Relaxed structures from a DFT study of atomic H adsorbed on GaN(0001), with H on three in four of the top Ga atoms

They can include metastable forms and reference structures, such as a clean host or a free molecule. Learned potentials proposed many of the starting structures, and made any amorphous part.

A slab (Ga48H19N48, net moment 1 μB), relaxed in r2SCAN+rVV10 with the first 57 atoms held:
115
Lattice="11.0056 0 0 -5.5028 9.5311 0 0 0 28" pbc="T T F"
H 1.828 0.011 5
H -0.904 1.589 5
H 1.828 3.166 5
H 7.331 3.188 5
H 4.598 4.766 5
H 7.331 6.343 5
H 1.828 6.365 5
H -0.904 7.943 5
H 1.828 9.52 5
N 7.339 0.003 6.02
N 4.586 1.589 5.953
N 10.085 1.589 6.02
N 1.836 3.18 6.02
N 7.339 3.174 6.02
N -0.917 4.766 5.953
N 4.582 4.766 6.02
N -3.667 6.357 6.02
N 1.836 6.351 6.02
N -0.921 7.943 6.02
N 4.586 7.943 5.953
N -3.667 9.528 6.02
Ga 3.708 0.068 6.603
Ga 0.917 1.589 6.64
Ga 6.341 1.589 6.603
Ga 3.708 3.109 6.603
Ga -1.795 3.245 6.603
Ga 0.839 4.766 6.603
Ga 6.42 4.766 6.64
Ga -1.795 6.286 6.603
Ga 3.708 6.422 6.603
Ga 0.917 7.943 6.64
Ga 6.341 7.943 6.603
Ga 3.708 9.463 6.603
N 3.668 0 8.559
N 9.171 0 8.559
N 0.917 1.589 8.559
N 6.42 1.589 8.559
N -1.834 3.177 8.559
N 3.668 3.177 8.559
N 0.917 4.766 8.559
N 6.42 4.766 8.559
N -1.834 6.354 8.559
N 3.668 6.354 8.559
N -4.586 7.943 8.559
N 0.917 7.943 8.559
Ga 1.834 0 9.197
Ga 7.337 0 9.197
Ga -0.917 1.589 9.197
Ga 4.586 1.589 9.197
Ga 1.834 3.177 9.197
Ga 7.337 3.177 9.197
Ga -0.917 4.766 9.197
Ga 4.586 4.766 9.197
Ga -3.668 6.354 9.197
Ga 1.834 6.354 9.197
Ga -0.917 7.943 9.197
Ga 4.586 7.943 9.197
N 1.829 0.009 11.135
N -0.915 1.591 11.13
N 1.831 3.177 11.13
N 7.326 3.195 11.141
N -0.891 4.721 11.11
N 4.596 4.774 11.142
N -3.66 6.347 11.14
N 1.824 6.373 11.141
N -0.916 7.932 11.14
N 1.822 9.526 11.142
N 4.582 1.583 11.168
N 4.593 7.943 11.168
Ga -1.813 6.317 11.729
Ga 9.156 0.028 11.77
Ga 0.912 1.596 11.82
Ga 6.444 1.597 11.786
Ga 3.651 3.204 11.77
Ga 9.156 3.159 11.785
Ga 0.94 4.77 11.785
Ga 3.649 6.338 11.786
Ga -4.546 7.941 11.789
Ga -1.853 9.497 11.789
Ga 6.423 4.782 11.858
Ga 0.901 7.948 11.858
N 9.158 0.06 13.726
N 0.899 1.62 13.73
N -1.861 3.242 13.722
N 3.622 3.218 13.726
N 0.874 4.821 13.722
N -4.559 7.964 13.744
N -1.867 9.519 13.744
N 6.428 1.62 13.752
N 6.414 4.818 13.778
N 3.637 6.363 13.752
N 0.874 7.974 13.778
Ga 4.562 1.615 14.015
Ga -1.014 4.932 14.034
Ga 4.574 7.976 14.015
Ga 7.335 0.016 14.504
Ga 1.801 0.058 14.489
Ga -0.912 1.658 14.477
Ga 1.771 3.207 14.478
Ga 7.325 3.235 14.499
Ga 4.572 4.775 14.504
Ga 1.789 6.394 14.499
Ga 7.132 6.387 14.733
Ga -0.845 8.136 14.732
N -1.86 6.397 14.955
H 1.828 0.01 16.038
H 7.429 0.048 16.045
H -0.95 1.654 16.024
H 1.795 3.238 16.025
H 7.356 3.219 16.049
H 4.497 4.71 16.045
H -1.786 6.269 15.97
H 1.789 6.359 16.049
H 6.58 6.466 16.186
H -0.636 8.653 16.185

A slab (Ga48H19N48, net moment 1 μB), relaxed in r2SCAN+rVV10 with the first 57 atoms held:
115
Lattice="11.0056 0 0 -5.5028 9.5311 0 0 0 28" pbc="T T F"
H 1.828 0.011 5
H -0.904 1.589 5
H 1.828 3.166 5
H 7.331 3.188 5
H 4.598 4.766 5
H 7.331 6.343 5
H 1.828 6.365 5
H -0.904 7.943 5
H 1.828 9.52 5
N 7.339 0.003 6.02
N 4.586 1.589 5.953
N 10.085 1.589 6.02
N 1.836 3.18 6.02
N 7.339 3.174 6.02
N -0.917 4.766 5.953
N 4.582 4.766 6.02
N -3.667 6.357 6.02
N 1.836 6.351 6.02
N -0.921 7.943 6.02
N 4.586 7.943 5.953
N -3.667 9.528 6.02
Ga 3.708 0.068 6.603
Ga 0.917 1.589 6.64
Ga 6.341 1.589 6.603
Ga 3.708 3.109 6.603
Ga -1.795 3.245 6.603
Ga 0.839 4.766 6.603
Ga 6.42 4.766 6.64
Ga -1.795 6.286 6.603
Ga 3.708 6.422 6.603
Ga 0.917 7.943 6.64
Ga 6.341 7.943 6.603
Ga 3.708 9.463 6.603
N 3.668 0 8.559
N 9.171 0 8.559
N 0.917 1.589 8.559
N 6.42 1.589 8.559
N -1.834 3.177 8.559
N 3.668 3.177 8.559
N 0.917 4.766 8.559
N 6.42 4.766 8.559
N -1.834 6.354 8.559
N 3.668 6.354 8.559
N -4.586 7.943 8.559
N 0.917 7.943 8.559
Ga 1.834 0 9.197
Ga 7.337 0 9.197
Ga -0.917 1.589 9.197
Ga 4.586 1.589 9.197
Ga 1.834 3.177 9.197
Ga 7.337 3.177 9.197
Ga -0.917 4.766 9.197
Ga 4.586 4.766 9.197
Ga -3.668 6.354 9.197
Ga 1.834 6.354 9.197
Ga -0.917 7.943 9.197
Ga 4.586 7.943 9.197
N 1.83 0.005 11.133
N -0.91 1.589 11.134
N 1.833 3.17 11.133
N 7.334 3.183 11.134
N 4.592 4.766 11.133
N 7.332 6.349 11.134
N 1.832 6.361 11.136
N -0.912 7.942 11.133
N 1.833 9.526 11.133
N 4.587 1.588 11.165
N -0.918 4.767 11.164
N 4.586 7.944 11.156
Ga 9.162 0.019 11.781
Ga 0.917 1.588 11.826
Ga 6.449 1.588 11.778
Ga 3.656 3.202 11.777
Ga 9.158 3.153 11.778
Ga 0.944 4.764 11.773
Ga 6.42 4.766 11.826
Ga 3.66 6.337 11.78
Ga -1.85 6.379 11.778
Ga -4.565 7.943 11.782
Ga 0.916 7.945 11.823
Ga -1.85 9.507 11.777
N 9.162 0.021 13.733
N 0.918 1.588 13.737
N 6.446 1.591 13.739
N 3.658 3.197 13.739
N 9.158 3.157 13.739
N 0.939 4.753 13.735
N 6.421 4.765 13.736
N 3.668 6.336 13.737
N -1.849 6.377 13.739
N -4.563 7.945 13.732
N 0.909 7.956 13.736
N -1.849 9.511 13.736
Ga 4.587 1.586 14.011
Ga -0.919 4.768 14.015
Ga 4.588 7.947 14.073
Ga 1.821 0.018 14.488
Ga -0.893 1.588 14.484
Ga 1.825 3.152 14.495
Ga 7.324 3.2 14.494
Ga 4.61 4.766 14.489
Ga 7.321 6.337 14.485
Ga 1.821 6.376 14.495
Ga -0.896 7.944 14.497
Ga 1.829 9.514 14.49
H 7.361 0.007 16.04
H 10.081 1.566 16.035
H 1.842 3.173 16.043
H 7.339 3.174 16.042
H 4.588 4.782 16.04
H 7.316 6.369 16.035
H -0.934 7.952 16.045
H -3.673 9.522 16.037
H 4.769 7.645 16.349
H 4.489 8.347 16.342

A slab (Ga48H19N48, net moment 1 μB), relaxed in r2SCAN+rVV10 with the first 57 atoms held:
115
Lattice="11.0056 0 0 -5.5028 9.5311 0 0 0 28" pbc="T T F"
H 1.828 0.011 5
H -0.904 1.589 5
H 1.828 3.166 5
H 7.331 3.188 5
H 4.598 4.766 5
H 7.331 6.343 5
H 1.828 6.365 5
H -0.904 7.943 5
H 1.828 9.52 5
N 7.339 0.003 6.02
N 4.586 1.589 5.953
N 10.085 1.589 6.02
N 1.836 3.18 6.02
N 7.339 3.174 6.02
N -0.917 4.766 5.953
N 4.582 4.766 6.02
N -3.667 6.357 6.02
N 1.836 6.351 6.02
N -0.921 7.943 6.02
N 4.586 7.943 5.953
N -3.667 9.528 6.02
Ga 3.708 0.068 6.603
Ga 0.917 1.589 6.64
Ga 6.341 1.589 6.603
Ga 3.708 3.109 6.603
Ga -1.795 3.245 6.603
Ga 0.839 4.766 6.603
Ga 6.42 4.766 6.64
Ga -1.795 6.286 6.603
Ga 3.708 6.422 6.603
Ga 0.917 7.943 6.64
Ga 6.341 7.943 6.603
Ga 3.708 9.463 6.603
N 3.668 0 8.559
N 9.171 0 8.559
N 0.917 1.589 8.559
N 6.42 1.589 8.559
N -1.834 3.177 8.559
N 3.668 3.177 8.559
N 0.917 4.766 8.559
N 6.42 4.766 8.559
N -1.834 6.354 8.559
N 3.668 6.354 8.559
N -4.586 7.943 8.559
N 0.917 7.943 8.559
Ga 1.834 0 9.197
Ga 7.337 0 9.197
Ga -0.917 1.589 9.197
Ga 4.586 1.589 9.197
Ga 1.834 3.177 9.197
Ga 7.337 3.177 9.197
Ga -0.917 4.766 9.197
Ga 4.586 4.766 9.197
Ga -3.668 6.354 9.197
Ga 1.834 6.354 9.197
Ga -0.917 7.943 9.197
Ga 4.586 7.943 9.197
N 1.831 0.006 11.134
N -0.91 1.59 11.133
N 1.833 3.171 11.133
N 7.334 3.183 11.133
N 4.593 4.764 11.134
N 7.334 6.349 11.134
N 1.832 6.359 11.133
N -0.911 7.944 11.133
N 1.83 9.526 11.136
N 4.585 1.588 11.156
N -0.916 4.766 11.165
N 4.585 7.942 11.164
Ga 9.159 0.025 11.774
Ga 0.918 1.589 11.825
Ga 6.439 1.591 11.779
Ga 3.659 3.194 11.782
Ga 9.157 3.154 11.777
Ga 0.946 4.764 11.778
Ga 6.42 4.765 11.827
Ga 3.656 6.328 11.777
Ga -1.848 6.38 11.778
Ga -4.558 7.944 11.778
Ga 0.916 7.941 11.823
Ga -1.845 9.513 11.782
N 9.17 0.025 13.737
N 0.918 1.589 13.735
N 6.437 1.599 13.735
N 3.658 3.195 13.732
N 9.161 3.159 13.738
N 0.944 4.763 13.739
N 6.421 4.767 13.737
N 3.657 6.331 13.737
N -1.848 6.376 13.738
N -4.561 7.941 13.74
N 0.911 7.93 13.736
N -1.846 9.511 13.733
Ga -0.915 4.769 14.011
Ga 4.585 7.94 14.016
Ga 4.582 1.587 14.074
Ga 1.824 0.021 14.485
Ga -0.889 1.594 14.494
Ga 1.828 3.155 14.485
Ga 7.327 3.199 14.489
Ga 4.609 4.76 14.488
Ga 7.324 6.332 14.494
Ga 1.825 6.372 14.497
Ga -0.898 7.946 14.492
Ga 1.821 9.51 14.493
H 1.852 0.011 16.036
H -0.913 1.6 16.043
H 1.861 3.167 16.036
H 7.33 3.167 16.039
H 4.576 4.751 16.036
H 1.837 6.337 16.045
H -3.665 6.358 16.042
H -0.927 7.947 16.041
H 4.946 1.51 16.327
H 4.203 1.653 16.345
